Relaxed structures: In0.125Al0.3125Ga0.5625As/ZnSe0.875Te0.125 on In0.125Ga0.875As(110)

Each layer is strained to the substrate's lattice, and an alloy is one quasirandom cell.

Bulk In0.125Al0.3125Ga0.5625As, strained in its (110) plane (5 Al, 16 As, 9 Ga and 2 In atoms), relaxed in r2SCAN+rVV10:
32
Lattice="8.0681 0 0 0 11.41 0 0 0 8.0799" pbc="T T T"
As 6.05 10.068 0.916
Al 0.018 0.02 0.999
Ga 4.016 0.021 0.992
As 2.103 4.166 1.001
As 5.958 4.191 1.011
In 0.012 5.688 0.988
Ga 4.013 5.674 0.988
As 2.019 9.983 1.012
As -0.001 1.426 3.031
As 4.035 1.405 3.042
Al 6.036 2.831 3.05
As 3.945 7.042 3.027
Ga 2.044 8.577 3.046
In 6.031 8.578 3.037
Al 2.033 2.821 3.051
As 0.098 7.132 3.125
As 2.034 10.006 5.05
Ga 0.02 0.028 5.069
Ga 4.019 0.024 5.065
As 2.011 4.254 5.064
As 6.054 4.28 5.051
Al 0.014 5.693 5.072
Ga 4.016 5.677 5.069
As 6.041 10.086 5.135
As 8.064 7.222 6.977
As 0.011 1.448 7.076
As 4.026 1.428 7.056
Ga 2.033 2.826 7.051
Al 6.038 2.838 7.052
As 4.032 7.131 7.068
Ga 2.035 8.585 7.056
Ga 6.029 8.59 7.052

Bulk ZnSe0.875Te0.125, strained in its (110) plane (14 Se, 2 Te and 16 Zn atoms), relaxed in r2SCAN+rVV10:
32
Lattice="8.0681 0 0 0 11.41 0 0 0 8.0633" pbc="T T T"
Zn 0.011 0 1.012
Se 2 4.302 1.028
Se 6.063 4.309 1.025
Zn 0.013 5.704 1.014
Zn 4.015 5.681 1.009
Se 2.001 9.955 1.024
Se 6.074 9.959 1.025
Zn 4.033 11.325 1.095
Zn 6.064 8.446 2.936
Se 0.014 1.454 3.007
Se 4.023 1.464 2.998
Zn 2.01 2.876 3.018
Zn 6.061 2.862 3.024
Se 0.019 7.097 3.01
Se 4.013 7.103 3.009
Zn 1.999 8.53 3.021
Zn 3.94 -0.001 4.936
Zn 0.085 0.084 5.039
Se 2.005 4.311 5.023
Se 6.066 4.31 5.022
Zn 0.001 5.726 5.035
Zn 4.036 5.708 5.04
Se 1.993 9.953 5.024
Te 6.068 9.955 5.027
Te 4.022 1.448 7.069
Se 0.014 1.454 7.075
Zn 6.138 2.939 7.055
Zn 1.931 2.957 7.062
Se 0.02 7.109 7.071
Se 4.015 7.102 7.072
Zn 6.048 8.472 7.148
Zn 2.02 8.555 7.059

A superlattice of the two layers (10 Al, 32 As, 18 Ga, 4 In, 28 Se, 4 Te and 32 Zn atoms), relaxed in r2SCAN:
128
Lattice="8.0681 0 0 0 11.41 0 0 0 32.2863" pbc="T T T"
As 6.071 10.083 0.926
Al 0.014 0.047 1.045
As 2.083 4.196 1.024
As 5.964 4.241 1.025
As 1.995 10 1.031
In 0.013 5.705 1.096
Ga 3.996 5.655 1.094
Ga 4.018 11.363 1.157
As 8.06 1.49 3.043
As 4.033 1.47 3.092
Al 2.023 2.882 3.077
Al 6.035 2.899 3.067
As 3.94 7.124 3.051
Ga 2.028 8.653 3.081
In 6.032 8.66 3.079
As 0.09 7.21 3.177
Ga 0.013 0.089 5.088
Ga 4.014 0.094 5.117
As 2.01 4.311 5.093
As 6.048 4.337 5.079
Al 0.01 5.744 5.107
Ga 4.013 5.742 5.083
As 2.03 10.073 5.089
As 6.034 10.153 5.184
As 8.061 7.274 7.013
As 0.006 1.514 7.093
As 4.021 1.496 7.103
Ga 2.027 2.893 7.088
Al 6.033 2.903 7.084
As 4.028 7.192 7.085
Ga 2.028 8.643 7.089
Ga 6.028 8.646 7.092
As 6.053 10.125 9.035
Al 0.015 0.084 9.094
Ga 4.017 0.074 9.106
As 2.1 4.232 9.117
As 5.953 4.254 9.122
Ga 4.01 5.738 9.084
In 0.006 5.752 9.117
As 2.014 10.046 9.119
As 8.066 1.488 11.122
As 3.943 7.109 11.116
As 4.036 1.454 11.152
Al 2.035 2.875 11.156
Al 6.033 2.886 11.155
Ga 2.042 8.645 11.153
In 6.03 8.646 11.166
As 0.099 7.198 11.257
As 6.057 4.344 13.148
Ga 4.02 5.744 13.15
Ga 0.02 0.105 13.169
Ga 4.024 0.103 13.196
As 2.016 4.313 13.163
Al 0.018 5.749 13.199
As 2.029 10.077 13.162
As 6.051 10.154 13.274
Ga 2.021 2.833 15.108
Al 6.055 2.883 15.126
As 4.039 7.165 15.15
Ga 2.018 8.549 15.081
Ga 6.056 8.56 15.106
As 4.045 1.49 15.19
As 8.066 1.481 15.188
As 0 7.168 15.183
Zn 0.022 5.691 17.09
Zn 4.02 5.704 17.082
Zn 0.019 11.407 17.102
Zn 4.041 11.407 17.084
Se 2.023 4.245 17.15
Se 6.054 4.242 17.161
Se 2.03 9.941 17.158
Se 6.058 9.942 17.16
Zn 6.064 8.376 19.049
Se 4.024 1.4 19.115
Se 0.028 7.029 19.138
Zn 2.015 8.467 19.141
Se 0.028 1.39 19.161
Zn 2.02 2.817 19.157
Zn 6.067 2.778 19.176
Se 4.019 7.03 19.153
Te 6.072 9.891 21.138
Zn 3.944 11.343 21.052
Zn 0.089 0.02 21.187
Se 6.076 4.25 21.154
Se 2.01 4.254 21.155
Zn 4.044 5.645 21.185
Zn 0.01 5.671 21.167
Se 1.997 9.886 21.15
Se 0.015 1.391 23.221
Te 4.025 1.385 23.185
Zn 1.934 2.892 23.192
Zn 6.138 2.875 23.189
Se 4.019 7.038 23.217
Se 0.023 7.053 23.198
Zn 2.028 8.494 23.192
Zn 6.048 8.413 23.262
Se 2.002 4.24 25.216
Se 6.065 4.244 25.221
Zn 0.014 5.638 25.194
Zn 4.018 5.618 25.219
Se 2.007 9.898 25.216
Se 6.075 9.899 25.204
Zn 0.014 11.35 25.222
Zn 4.04 11.271 25.281
Zn 6.063 8.378 27.107
Se 0.015 1.391 27.221
Se 4.02 1.412 27.186
Zn 2.005 2.821 27.208
Zn 6.063 2.804 27.224
Se 0.019 7.035 27.18
Se 4.013 7.035 27.221
Zn 2.001 8.465 27.205
Zn 3.938 11.324 29.097
Se 6.063 4.245 29.223
Se 1.994 4.256 29.211
Zn 8.058 5.669 29.204
Se 1.998 9.88 29.21
Te 6.058 9.883 29.189
Zn 0.083 11.402 29.239
Zn 4.032 5.642 29.26
Te 4.008 1.388 31.223
Se 0.014 7.153 31.174
Se 0.013 1.413 31.274
Zn 1.944 2.941 31.28
Zn 6.108 2.923 31.299
Se 4.012 7.053 31.308
Zn 2.04 8.591 31.337
Zn 6.02 8.506 31.392
